Relaxed structures from a DFT study of Mo(N(CH3)2) adsorbed on Si-terminated tetragonal MoSi2(112)

They can include metastable forms and reference structures, such as a clean host or a free molecule. Learned potentials proposed many of the starting structures, and made any amorphous part.

A slab (C2H6Mo25NSi60), relaxed in rev-vdW-DF2 with the first 48 atoms held:
94
Lattice="12.8556 0 0 -3.222 9.6417 0 0 0 25" pbc="T T F"
Si 3.178 3.18 6
Si 9.606 3.18 6
Si -0.039 6.394 6
Si 6.389 6.394 6
Si 3.172 9.608 6
Si 9.6 9.608 6
Si 5.609 2.397 6.673
Si 12.036 2.397 6.673
Si 2.392 5.611 6.673
Si 8.82 5.611 6.673
Si -0.825 8.825 6.673
Si 5.603 8.825 6.673
Mo 1.581 1.583 7.321
Mo 8.009 1.583 7.321
Mo 4.793 4.797 7.321
Mo 11.22 4.797 7.321
Mo 1.576 8.011 7.321
Mo 8.004 8.011 7.321
Si 3.982 0.769 7.968
Si 10.41 0.769 7.968
Si 0.765 3.983 7.968
Si 7.193 3.983 7.968
Si 3.977 7.197 7.968
Si 10.404 7.197 7.968
Si 3.196 3.199 8.641
Si 9.624 3.199 8.641
Si -0.02 6.413 8.641
Si 6.407 6.413 8.641
Si 3.191 9.627 8.641
Si 9.619 9.627 8.641
Mo 5.597 2.385 9.289
Mo 12.024 2.385 9.289
Mo 2.38 5.599 9.289
Mo 8.808 5.599 9.289
Mo -0.836 8.813 9.289
Mo 5.591 8.813 9.289
Si 1.57 1.571 9.937
Si 7.997 1.571 9.937
Si 4.781 4.785 9.937
Si 11.209 4.785 9.937
Si 1.564 7.999 9.937
Si 7.992 7.999 9.937
Si 4 0.787 10.609
Si 10.428 0.787 10.609
Si 0.784 4.001 10.609
Si 7.212 4.001 10.609
Si 3.995 7.215 10.609
Si 10.423 7.215 10.609
Mo -0.017 6.395 11.249
Mo 6.398 6.406 11.24
Mo 3.185 3.191 11.257
Mo 9.612 3.209 11.27
Mo 3.186 9.621 11.271
Mo 9.611 9.617 11.299
Si 5.603 2.402 11.848
Si 12.029 2.393 11.852
Si 2.391 5.624 11.851
Si 8.822 5.611 11.852
Si -0.81 8.803 11.85
Si 5.593 8.83 11.878
Si 8.001 8.015 12.562
Si 1.579 1.596 12.7
Si 8.009 1.568 12.734
Si 4.788 4.782 12.732
Si 11.215 4.806 12.736
Si 1.564 7.999 12.792
Mo 4.004 0.812 13.171
Mo 10.423 0.823 13.17
Mo 0.804 4.021 13.166
Mo 7.225 4.013 13.174
Mo 4.023 7.234 13.18
Mo 10.437 7.206 13.172
Si 6.421 6.397 13.811
Si 3.199 3.162 13.852
Si 9.6 3.191 13.865
Si -0.032 6.408 13.852
Si 3.193 9.598 13.86
Si 9.511 9.597 13.999
Si 5.775 2.351 14.325
Si -0.819 2.518 14.315
Si 2.558 5.564 14.336
Si -0.87 8.947 14.299
Si 8.826 5.664 14.441
Si 5.745 8.791 14.413
Mo 7.985 7.935 15.037
N 8.637 6.106 16.229
H 6.698 5.26 16.421
H -2.196 6.709 16.406
C 7.592 5.442 17.031
C 9.867 6.267 17.026
H 7.958 4.469 17.407
H 10.215 5.288 17.402
H 7.318 6.073 17.894
H 9.676 6.925 17.891

A slab (C2H6Mo25NSi60), relaxed in rev-vdW-DF2 with the first 48 atoms held:
94
Lattice="12.8556 0 0 -3.222 9.6417 0 0 0 25" pbc="T T F"
Si 3.178 3.18 6
Si 9.606 3.18 6
Si -0.039 6.394 6
Si 6.389 6.394 6
Si 3.172 9.608 6
Si 9.6 9.608 6
Si 5.609 2.397 6.673
Si 12.036 2.397 6.673
Si 2.392 5.611 6.673
Si 8.82 5.611 6.673
Si -0.825 8.825 6.673
Si 5.603 8.825 6.673
Mo 1.581 1.583 7.321
Mo 8.009 1.583 7.321
Mo 4.793 4.797 7.321
Mo 11.22 4.797 7.321
Mo 1.576 8.011 7.321
Mo 8.004 8.011 7.321
Si 3.982 0.769 7.968
Si 10.41 0.769 7.968
Si 0.765 3.983 7.968
Si 7.193 3.983 7.968
Si 3.977 7.197 7.968
Si 10.404 7.197 7.968
Si 3.196 3.199 8.641
Si 9.624 3.199 8.641
Si -0.02 6.413 8.641
Si 6.407 6.413 8.641
Si 3.191 9.627 8.641
Si 9.619 9.627 8.641
Mo 5.597 2.385 9.289
Mo 12.024 2.385 9.289
Mo 2.38 5.599 9.289
Mo 8.808 5.599 9.289
Mo -0.836 8.813 9.289
Mo 5.591 8.813 9.289
Si 1.57 1.571 9.937
Si 7.997 1.571 9.937
Si 4.781 4.785 9.937
Si 11.209 4.785 9.937
Si 1.564 7.999 9.937
Si 7.992 7.999 9.937
Si 4 0.787 10.609
Si 10.428 0.787 10.609
Si 0.784 4.001 10.609
Si 7.212 4.001 10.609
Si 3.995 7.215 10.609
Si 10.423 7.215 10.609
Mo -0.029 6.403 11.242
Mo 3.187 3.204 11.271
Mo 9.613 3.188 11.259
Mo 6.408 6.397 11.259
Mo 3.184 9.618 11.294
Mo 9.617 9.623 11.28
Si 5.589 2.406 11.854
Si 12.035 2.398 11.852
Si 2.401 5.6 11.862
Si 8.817 5.615 11.85
Si -0.829 8.826 11.86
Si 5.597 8.814 11.856
Si 1.572 8.002 12.543
Si 1.597 1.582 12.743
Si 8.021 1.575 12.694
Si 11.215 4.778 12.712
Si 4.797 4.797 12.758
Si 8.005 8.001 12.759
Mo 4.011 0.796 13.177
Mo 10.438 0.812 13.174
Mo 0.793 4.022 13.17
Mo 7.242 4.019 13.172
Mo -2.407 7.226 13.175
Mo 4.016 7.223 13.175
Si 3.222 3.193 13.87
Si 9.629 3.158 13.854
Si -0.044 6.376 13.855
Si 6.422 6.387 13.857
Si 9.63 9.617 13.868
Si 3.137 9.518 14.027
Si 5.831 2.296 14.304
Si -0.719 2.42 14.339
Si 9.018 5.541 14.335
Si 5.728 8.802 14.327
Si 2.376 5.699 14.355
Si -0.707 8.793 14.352
Mo 1.522 7.94 15.154
N 1.124 7.554 17.016
H -0.33 6.052 17.073
H 2.585 9.076 17.172
C 0.253 6.677 17.762
C 1.954 8.435 17.826
H 0.841 6.018 18.43
H -0.444 7.26 18.392
H 2.637 7.859 18.477
H 1.34 9.108 18.451

A slab (C2H6Mo25NSi60), relaxed in rev-vdW-DF2 with the first 48 atoms held:
94
Lattice="12.8556 0 0 -3.222 9.6417 0 0 0 25" pbc="T T F"
Si 3.178 3.18 6
Si 9.606 3.18 6
Si -0.039 6.394 6
Si 6.389 6.394 6
Si 3.172 9.608 6
Si 9.6 9.608 6
Si 5.609 2.397 6.673
Si 12.036 2.397 6.673
Si 2.392 5.611 6.673
Si 8.82 5.611 6.673
Si -0.825 8.825 6.673
Si 5.603 8.825 6.673
Mo 1.581 1.583 7.321
Mo 8.009 1.583 7.321
Mo 4.793 4.797 7.321
Mo 11.22 4.797 7.321
Mo 1.576 8.011 7.321
Mo 8.004 8.011 7.321
Si 3.982 0.769 7.968
Si 10.41 0.769 7.968
Si 0.765 3.983 7.968
Si 7.193 3.983 7.968
Si 3.977 7.197 7.968
Si 10.404 7.197 7.968
Si 3.196 3.199 8.641
Si 9.624 3.199 8.641
Si -0.02 6.413 8.641
Si 6.407 6.413 8.641
Si 3.191 9.627 8.641
Si 9.619 9.627 8.641
Mo 5.597 2.385 9.289
Mo 12.024 2.385 9.289
Mo 2.38 5.599 9.289
Mo 8.808 5.599 9.289
Mo -0.836 8.813 9.289
Mo 5.591 8.813 9.289
Si 1.57 1.571 9.937
Si 7.997 1.571 9.937
Si 4.781 4.785 9.937
Si 11.209 4.785 9.937
Si 1.564 7.999 9.937
Si 7.992 7.999 9.937
Si 4 0.787 10.609
Si 10.428 0.787 10.609
Si 0.784 4.001 10.609
Si 7.212 4.001 10.609
Si 3.995 7.215 10.609
Si 10.423 7.215 10.609
Mo 3.182 9.617 11.242
Mo 3.195 3.195 11.28
Mo 9.617 3.19 11.294
Mo -0.031 6.402 11.259
Mo 6.398 6.418 11.271
Mo 9.619 9.611 11.259
Si 5.604 2.398 11.86
Si 12.03 2.387 11.856
Si 2.39 5.613 11.852
Si 8.8 5.62 11.854
Si -0.827 8.829 11.85
Si 5.612 8.814 11.862
Si 8.005 1.573 12.543
Si 4.808 4.796 12.743
Si 11.233 4.788 12.694
Si 1.571 7.992 12.712
Si 1.583 1.573 12.758
Si 8.008 8.011 12.757
Mo 4.026 0.798 13.175
Mo 10.45 0.796 13.175
Mo 0.794 4.026 13.174
Mo 7.222 4.01 13.177
Mo -2.402 7.233 13.172
Mo 4.004 7.236 13.17
Si 3.207 3.188 13.868
Si -0.015 6.371 13.854
Si 6.433 6.407 13.87
Si 3.167 9.59 13.855
Si 9.633 9.6 13.857
Si 9.571 3.09 14.026
Si -0.691 2.371 14.327
Si 9.044 5.509 14.304
Si 2.496 5.631 14.339
Si -0.623 8.752 14.335
Si 5.726 2.366 14.353
Si 5.586 8.913 14.355
Mo 7.956 1.513 15.153
N 7.569 1.117 17.015
H 2.947 9.207 17.078
H 8.977 2.689 17.161
C 6.728 0.214 17.764
C 8.369 2.03 17.82
H 6.008 0.776 18.388
H 7.731 2.686 18.441
H 4.113 9.223 18.439
H 9.071 1.483 18.474

A slab (C2H6Mo25NSi60), relaxed in rev-vdW-DF2 with the first 48 atoms held:
94
Lattice="12.8556 0 0 -3.222 9.6417 0 0 0 25" pbc="T T F"
Si 3.178 3.18 6
Si 9.606 3.18 6
Si -0.039 6.394 6
Si 6.389 6.394 6
Si 3.172 9.608 6
Si 9.6 9.608 6
Si 5.609 2.397 6.673
Si 12.036 2.397 6.673
Si 2.392 5.611 6.673
Si 8.82 5.611 6.673
Si -0.825 8.825 6.673
Si 5.603 8.825 6.673
Mo 1.581 1.583 7.321
Mo 8.009 1.583 7.321
Mo 4.793 4.797 7.321
Mo 11.22 4.797 7.321
Mo 1.576 8.011 7.321
Mo 8.004 8.011 7.321
Si 3.982 0.769 7.968
Si 10.41 0.769 7.968
Si 0.765 3.983 7.968
Si 7.193 3.983 7.968
Si 3.977 7.197 7.968
Si 10.404 7.197 7.968
Si 3.196 3.199 8.641
Si 9.624 3.199 8.641
Si -0.02 6.413 8.641
Si 6.407 6.413 8.641
Si 3.191 9.627 8.641
Si 9.619 9.627 8.641
Mo 5.597 2.385 9.289
Mo 12.024 2.385 9.289
Mo 2.38 5.599 9.289
Mo 8.808 5.599 9.289
Mo -0.836 8.813 9.289
Mo 5.591 8.813 9.289
Si 1.57 1.571 9.937
Si 7.997 1.571 9.937
Si 4.781 4.785 9.937
Si 11.209 4.785 9.937
Si 1.564 7.999 9.937
Si 7.992 7.999 9.937
Si 4 0.787 10.609
Si 10.428 0.787 10.609
Si 0.784 4.001 10.609
Si 7.212 4.001 10.609
Si 3.995 7.215 10.609
Si 10.423 7.215 10.609
Mo 9.61 9.617 11.242
Mo 3.189 3.19 11.294
Mo 9.622 3.195 11.28
Mo -0.03 6.417 11.272
Mo 6.397 6.402 11.259
Mo 3.192 9.611 11.259
Si 5.602 2.387 11.856
Si 12.032 2.398 11.861
Si 2.372 5.62 11.854
Si 8.818 5.613 11.852
Si -0.816 8.814 11.862
Si 5.601 8.829 11.85
Si 1.578 1.573 12.543
Si 4.805 4.788 12.694
Si 11.236 4.796 12.743
Si 7.999 7.992 12.712
Si 8.01 1.573 12.758
Si 1.58 8.011 12.758
Mo 4.022 0.796 13.175
Mo 10.454 0.798 13.176
Mo 0.794 4.01 13.177
Mo 7.222 4.026 13.174
Mo 4.025 7.233 13.172
Mo 10.432 7.236 13.17
Si 9.635 3.188 13.868
Si 0.005 6.407 13.87
Si 6.413 6.371 13.854
Si 3.206 9.599 13.857
Si 9.595 9.591 13.855
Si 3.143 3.09 14.026
Si 5.739 2.369 14.327
Si 2.618 5.508 14.304
Si 8.924 5.631 14.339
Si 5.805 8.751 14.334
Si -0.702 2.366 14.354
Si -0.842 8.914 14.354
Mo 1.528 1.513 15.154
N 1.157 1.106 17.017
H 9.434 9.157 17.082
H 2.524 2.713 17.163
C 0.343 0.18 17.768
C 1.935 2.038 17.822
H 12.464 0.722 18.393
H 1.282 2.675 18.445
H -2.253 9.205 18.44
H 2.653 1.507 18.473
